Relaxed surfaces of Sc3Zr2Sn5Ni5 (Imm2)

Miller indices refer to the conventional cell with roughly a = 4.3 Å, b = 21.6 Å, c = 6.1 Å. A slab's termination, or an adsorbate's site, needn't be the most stable one. Unless it was free, the lattice is the bulk crystal's, which may come from another functional.

A (010) slab (5 Ni, 3 Sc, 5 Sn and 2 Zr atoms), relaxed in r2SCAN:
15
Lattice="4.327 0 0 0 6.1312 0 0 0 23.7267" pbc="T T F"
Sn 0 3.148 7.501
Sc 0 0.005 7.679
Ni 2.163 4.51 7.675
Sn 2.163 0.014 9.748
Ni 0 1.539 9.661
Zr 2.163 3.07 9.693
Sn 0 3.059 11.863
Ni 2.163 4.57 11.863
Sc 0 6.121 11.863
Sn 2.163 0.014 13.979
Zr 2.163 3.07 14.033
Ni 0 1.539 14.065
Sc 0 0.005 16.048
Ni 2.163 4.51 16.051
Sn 0 3.148 16.225

A (100) slab (25 Ni, 15 Sc, 25 Sn and 10 Zr atoms), relaxed in r2SCAN:
75
Lattice="6.1312 0 0 0 21.6943 0 0 0 23.6539" pbc="T T F"
Sn 3.052 8.725 7.44
Sn 3.052 12.969 7.44
Sn 2.966 0 7.485
Sn 2.937 4.389 7.528
Sn 2.937 17.305 7.528
Ni 1.628 2.182 7.645
Sc 6.115 4.358 7.636
Ni 1.596 6.561 7.631
Zr 0.035 8.696 7.613
Ni 1.525 10.847 7.646
Zr 0.035 12.998 7.613
Ni 1.596 15.133 7.631
Sc 6.115 17.336 7.636
Ni 1.628 19.512 7.645
Sc 6.126 0 7.654
Ni 4.588 0 9.626
Ni 4.589 4.33 9.613
Ni 4.67 8.686 9.631
Ni 4.67 13.008 9.631
Ni 4.589 17.364 9.613
Zr 3.063 2.178 9.665
Sn 6.12 2.172 9.712
Sn 6.125 6.493 9.688
Sc 3.065 6.55 9.679
Sc 3.051 10.847 9.675
Sn 6.115 10.847 9.704
Sc 3.065 15.144 9.679
Sn 6.125 15.202 9.688
Zr 3.063 19.516 9.665
Sn 6.12 19.522 9.712
Sc 0.004 0 11.827
Sn 3.064 0 11.827
Ni 1.562 2.176 11.827
Sc 6.119 4.344 11.827
Sn 3.053 4.379 11.827
Ni 1.509 6.542 11.827
Zr 0.018 8.669 11.827
Sn 3.082 8.699 11.827
Ni 1.501 10.847 11.827
Zr 0.018 13.025 11.827
Sn 3.082 12.995 11.827
Ni 1.509 15.153 11.827
Sn 3.053 17.316 11.827
Sc 6.119 17.35 11.827
Ni 1.562 19.518 11.827
Sn 6.12 2.172 13.942
Sn 6.12 19.522 13.942
Ni 4.588 0 14.028
Zr 3.063 2.178 13.989
Ni 4.589 4.33 14.041
Sn 6.125 6.493 13.966
Sc 3.065 6.55 13.975
Ni 4.67 8.686 14.022
Sc 3.051 10.847 13.979
Sn 6.115 10.847 13.95
Ni 4.67 13.008 14.022
Sc 3.065 15.144 13.975
Sn 6.125 15.202 13.966
Ni 4.589 17.364 14.041
Zr 3.063 19.516 13.989
Sc 6.126 0 16
Ni 1.628 2.182 16.009
Sc 6.115 4.358 16.018
Ni 1.596 6.561 16.023
Zr 0.035 8.696 16.041
Ni 1.525 10.847 16.008
Zr 0.035 12.998 16.041
Ni 1.596 15.133 16.023
Sc 6.115 17.336 16.018
Ni 1.628 19.512 16.009
Sn 2.937 4.389 16.126
Sn 2.937 17.305 16.126
Sn 2.966 0 16.169
Sn 3.052 8.725 16.214
Sn 3.052 12.969 16.214

A (001) slab (20 Ni, 12 Sc, 20 Sn and 8 Zr atoms), relaxed in r2SCAN with the first 25 atoms held:
60
Lattice="4.327 0 0 0 21.6943 0 0 0 27.2199" pbc="T T F"
Sc 0 0 12.065
Sn 2.163 2.151 12.079
Sc 0 4.324 12.071
Sn 2.163 6.484 12.061
Zr 0 8.674 12.076
Sn 2.163 10.847 12.064
Zr 0 13.02 12.076
Sn 2.163 15.21 12.061
Sc 0 17.37 12.071
Sn 2.163 19.543 12.079
Ni 0 2.172 13.631
Ni 0 6.525 13.589
Ni 0 10.847 13.573
Ni 0 15.169 13.589
Ni 0 19.522 13.631
Sn 0 0 15.13
Zr 2.163 2.173 15.142
Sn 0 4.363 15.127
Sc 2.163 6.523 15.137
Sn 0 8.696 15.145
Sc 2.163 10.847 15.131
Sn 0 12.998 15.145
Sc 2.163 15.172 15.137
Sn 0 17.331 15.127
Zr 2.163 19.521 15.142
Ni 0 2.241 7.697
Ni 0 19.453 7.697
Sn 0 0 8.917
Sn 0 4.434 8.975
Sn 0 8.71 9.015
Sc 2.163 10.847 9.031
Sn 0 12.984 9.015
Sn 0 17.26 8.975
Zr 2.163 2.206 9.089
Sc 2.163 6.569 9.073
Sc 2.163 15.125 9.073
Zr 2.163 19.489 9.089
Ni 2.163 0 10.482
Ni 2.163 4.363 10.485
Ni 2.163 8.684 10.511
Ni 2.163 13.01 10.511
Ni 2.163 17.331 10.485
Ni 2.163 0 16.703
Ni 2.163 4.307 16.707
Ni 2.163 8.678 16.715
Ni 2.163 13.016 16.715
Ni 2.163 17.387 16.707
Sc 0 4.321 18.137
Zr 0 8.676 18.133
Zr 0 13.018 18.133
Sc 0 17.373 18.137
Sc 0 0 18.152
Sn 2.163 2.158 18.197
Sn 2.163 6.483 18.241
Sn 2.163 10.847 18.248
Sn 2.163 15.212 18.241
Sn 2.163 19.536 18.197
Ni 0 6.602 19.545
Ni 0 15.092 19.545
Ni 0 10.847 19.558

A (150) slab (20 Ni, 12 Sc, 20 Sn and 8 Zr atoms), relaxed in r2SCAN with the first 25 atoms held:
60
Lattice="6.1312 0 0 -3.0656 15.3191 0 0 0 27.2535" pbc="T T F"
Sc 0.001 3.049 12.104
Sn 3.057 3.021 12.077
Sn 0.009 6.115 12.107
Zr 3.071 6.1 12.091
Sc -0.005 9.166 12.094
Sn 3.059 9.166 12.094
Sn 0.009 12.217 12.081
Zr 3.071 12.233 12.096
Sc 0.001 15.284 12.084
Sn 3.057 15.311 12.111
Ni 4.584 1.523 13.638
Ni 1.561 4.573 13.624
Ni 4.569 7.639 13.626
Ni 1.561 10.704 13.628
Ni -1.547 13.754 13.614
Sn 0.009 9.162 15.145
Sc 0.001 12.228 15.148
Sn -0.009 15.285 15.14
Zr 3.071 3.045 15.155
Sn 0.009 3.06 15.171
Sc -0.005 6.111 15.158
Sn 3.059 6.111 15.158
Zr 3.071 9.177 15.16
Sn 3.057 12.256 15.175
Sc -3.064 15.313 15.168
Ni 4.665 1.456 7.746
Ni 4.545 7.684 7.743
Sn 0.039 3.077 9.015
Sn 3.002 6.055 8.97
Sn 0.041 9.213 8.992
Sn 3.057 12.221 8.993
Sn -0.036 15.242 8.976
Sc 3.127 2.968 9.115
Sc -0.074 6.173 9.135
Zr 3.094 9.158 9.093
Sc -0.012 12.231 9.098
Zr 3.04 15.289 9.098
Ni 1.509 1.488 10.516
Ni 4.582 4.585 10.521
Ni 1.572 7.635 10.529
Ni -1.556 10.704 10.524
Ni 1.553 13.75 10.523
Ni 1.555 1.543 16.722
Ni 4.562 4.593 16.727
Ni 1.573 7.646 16.722
Ni -1.54 10.694 16.73
Ni 1.538 13.771 16.729
Sc -0.089 3.006 18.136
Sc -0.076 9.096 18.117
Sc 3.152 12.302 18.144
Zr 0.014 15.312 18.141
Zr 3.111 6.169 18.152
Sn 0.07 12.183 18.226
Sn 2.979 3.113 18.284
Sn 0.052 6.055 18.267
Sn 2.999 9.241 18.29
Sn -3.052 15.315 18.303
Ni 4.495 1.509 19.54
Ni 4.56 7.605 19.515
Ni -1.396 13.793 19.538

A (101) slab (15 Ni, 9 Sc, 15 Sn and 6 Zr atoms), relaxed in r2SCAN with the first 15 atoms held:
45
Lattice="7.5043 0 0 -3.7522 10.8471 0 0 0 23.8464" pbc="T T F"
Sc 5.005 0 11.035
Zr 1.262 2.173 11.042
Sc 5.01 4.324 11.039
Sc 1.258 6.523 11.039
Zr -2.49 8.674 11.042
Ni 2.485 0 11.905
Ni 6.285 2.172 11.938
Ni 2.498 4.322 11.914
Ni -1.254 6.525 11.914
Ni 2.533 8.675 11.938
Sn 0.005 0 12.802
Sn 3.769 2.151 12.811
Sn 0.002 4.363 12.801
Sn 3.755 6.484 12.801
Sn 0.017 8.696 12.811
Sc 7.499 0 7.601
Zr 3.756 2.15 7.668
Sc 0.006 4.306 7.658
Sc 3.758 6.541 7.658
Zr 0.004 8.697 7.668
Ni 4.968 0 8.376
Ni 1.289 2.165 8.424
Ni 4.993 4.299 8.434
Ni 1.241 6.549 8.434
Ni -2.463 8.682 8.424
Sn 2.503 4.369 9.241
Sn -1.25 6.478 9.241
Sn 2.49 0 9.277
Sn 6.266 2.144 9.271
Sn 2.514 8.704 9.271
Sc 2.498 0 14.53
Sc 2.508 4.331 14.512
Sc -1.244 6.516 14.512
Zr 6.28 2.17 14.556
Zr 2.528 8.677 14.556
Ni 7.503 0 15.474
Ni 3.779 2.169 15.483
Ni 0.008 4.332 15.481
Ni 3.76 6.515 15.481
Ni 0.027 8.678 15.483
Sn 4.996 0 16.169
Sn 1.289 2.163 16.161
Sn 5.004 4.359 16.151
Sn 1.252 6.488 16.151
Sn -2.463 8.684 16.161

A (051) slab (15 Ni, 9 Sc, 15 Sn and 6 Zr atoms), relaxed in r2SCAN with the first 15 atoms held:
45
Lattice="4.327 0 0 2.1635 18.7779 0 0 0 23.892" pbc="T T F"
Sn 4.327 10.02 11.042
Sn 4.327 2.497 11.063
Sn 2.163 6.255 11.087
Sn 2.163 13.748 11.082
Sn 4.327 17.543 11.057
Ni 2.163 3.729 11.935
Ni 4.327 15.019 11.93
Ni 4.327 0.02 11.971
Ni 4.327 7.534 11.967
Ni 2.163 11.243 11.958
Zr 2.163 1.252 12.844
Sc 4.327 5.001 12.835
Zr 2.163 8.767 12.838
Sc 2.163 16.281 12.827
Sc 4.327 12.509 12.85
Sn 2.163 1.242 7.735
Sn 4.327 5.024 7.685
Sn 2.163 8.756 7.706
Sn 4.327 12.512 7.709
Sn 2.163 16.273 7.692
Ni 4.327 2.526 8.411
Ni 2.163 6.253 8.378
Ni 4.327 10.005 8.355
Ni 2.163 13.778 8.411
Ni 4.327 17.508 8.377
Sc 0 0.001 9.332
Zr 2.163 3.765 9.314
Sc 2.163 11.27 9.338
Zr 4.327 15.012 9.333
Sc 4.327 7.499 9.359
Sn 2.163 3.787 14.594
Sn 4.327 7.51 14.609
Sn 2.163 11.246 14.622
Sn 4.327 15.008 14.595
Sn 2.163 18.765 14.657
Ni 2.163 1.271 15.404
Ni 2.163 16.219 15.441
Ni 4.327 5.049 15.507
Ni 2.163 8.723 15.461
Ni 4.327 12.53 15.507
Sc 4.327 2.56 16.216
Zr 2.163 6.258 16.248
Zr 2.163 13.731 16.215
Sc 4.327 17.497 16.206
Sc 4.327 10.008 16.265

A (152) slab (25 Ni, 15 Sc, 25 Sn and 10 Zr atoms), relaxed in r2SCAN with the first 15 atoms held:
75
Lattice="10.6058 0 0 3.5237 12.5207 0 0 0 23.7105" pbc="T T F"
Ni 7.937 0.012 11.834
Sc 3.531 4.995 11.849
Ni 11.477 4.999 11.836
Sn 5.291 7.495 11.837
Sn 5.299 0.003 11.851
Sc 10.603 0.002 11.851
Sn 1.771 2.485 11.853
Ni 4.433 2.495 11.876
Zr 7.072 2.505 11.861
Sn 8.828 5.033 11.861
Ni 7.939 7.533 11.854
Sc 10.6 7.524 11.863
Ni 4.426 10.003 11.874
Zr 7.065 10.011 11.857
Sn 12.369 10.029 11.871
Sn 1.751 2.498 7.378
Sn 5.274 7.539 7.463
Sn 12.42 10.102 7.516
Zr 0.026 0.022 7.632
Sn 5.364 0.105 7.587
Sc 7.059 2.531 7.648
Sn 8.928 5.088 7.573
Ni 7.856 7.405 7.645
Sc 10.629 7.504 7.644
Ni 4.362 2.471 7.661
Zr 3.514 4.974 7.676
Ni 11.489 4.953 7.688
Ni 4.368 9.977 7.661
Sc 7.006 9.957 7.677
Ni 11.46 12.481 7.676
Ni 0.847 1.225 9.646
Ni 11.464 8.783 9.634
Sc 3.501 1.273 9.684
Sn 8.842 1.266 9.717
Sn 5.31 3.748 9.733
Ni 7.961 3.735 9.67
Zr 10.636 3.75 9.709
Ni 4.382 6.215 9.653
Sc 7.046 6.262 9.697
Sn 12.369 6.301 9.743
Sn 8.831 8.732 9.707
Sc 3.532 8.766 9.7
Ni 7.943 11.238 9.657
Sn 5.29 11.276 9.731
Zr 10.596 11.261 9.698
Sn 8.844 1.246 13.979
Zr 3.525 1.272 14.026
Sc 10.624 3.734 14.002
Sn 5.301 3.786 13.999
Sn 12.361 6.246 13.965
Sc 7.06 6.263 13.999
Zr 3.514 8.782 14.021
Sn 8.832 8.774 13.997
Sc 10.622 11.247 14.016
Sn 5.302 11.279 13.98
Ni 7.929 11.27 14.037
Ni 0.871 1.205 14.061
Ni 7.936 3.727 14.059
Ni 4.394 6.279 14.08
Ni 11.475 8.718 14.067
Sc 7.08 2.478 16.046
Sc 3.471 4.95 16.024
Ni 11.44 4.965 16.039
Ni 4.366 9.99 16.035
Ni 11.478 12.453 16.045
Sn 5.397 0.062 16.149
Ni 4.333 2.396 16.053
Sn 8.892 5.096 16.138
Ni 7.929 7.463 16.052
Zr 10.622 7.528 16.075
Sn 5.371 7.619 16.138
Sc 7.065 10.047 16.06
Zr 14.109 12.493 16.055
Sn 1.724 2.513 16.29
Sn 12.361 10 16.337

A (071) slab (20 Ni, 12 Sc, 20 Sn and 8 Zr atoms), relaxed in r2SCAN with the first 24 atoms held:
60
Lattice="4.327 0 0 2.1635 24.045 0 0 0 26.907" pbc="T T F"
Sn 4.327 2.73 11.395
Ni 4.327 7.845 11.547
Sc 4.327 12.896 11.688
Sn 4.327 23.083 11.939
Ni 2.163 4.077 12.076
Zr 2.163 9.193 12.227
Sn 2.163 19.333 12.522
Ni 4.327 0.413 12.658
Sc 4.327 5.467 12.779
Sn 4.327 15.64 13.032
Ni 4.327 20.715 13.174
Zr 2.163 1.761 13.34
Sn 2.163 11.922 13.631
Ni 2.163 16.985 13.758
Sc 2.163 22.095 13.875
Sn 4.327 8.202 14.161
Ni 4.327 13.317 14.313
Sc 4.327 18.368 14.454
Sn 2.163 4.51 14.705
Ni 2.163 9.549 14.842
Zr 2.163 14.665 14.993
Sn 4.327 0.759 15.288
Ni 4.327 5.885 15.424
Sc 4.327 10.939 15.545
Sn 4.327 4.764 7.661
Sn 2.163 1.015 8.298
Ni 2.163 5.951 8.317
Ni 4.327 2.388 8.771
Sn 2.163 21.346 8.8
Sc 4.327 7.391 9.064
Ni 4.327 22.664 9.293
Sn 4.327 17.629 9.369
Zr 2.163 3.756 9.477
Sn 2.163 13.928 9.916
Ni 2.163 18.977 9.875
Sc 4.327 0.017 10.046
Sn 4.327 10.239 10.384
Ni 4.327 15.242 10.375
Zr 4.327 20.336 10.607
Sn 2.163 6.452 10.907
Ni 2.163 11.518 10.927
Sc 2.163 16.639 11.165
Ni 2.163 2.136 15.848
Sn 4.327 21.088 15.813
Zr 2.163 7.253 16.076
Sn 2.163 17.371 16.394
Sc 4.327 3.54 16.511
Ni 2.163 22.408 16.462
Sn 4.327 13.678 16.928
Sc 4.327 23.79 17.019
Ni 4.327 18.771 17.081
Sn 2.163 10.021 17.426
Ni 2.163 14.998 17.599
Zr 2.163 20.06 17.602
Sn 4.327 6.397 18.065
Ni 4.327 11.381 18.196
Sc 4.327 16.386 18.209
Ni 2.163 7.67 18.566
Zr 2.163 12.69 18.762
Sc 4.327 9.121 19.264
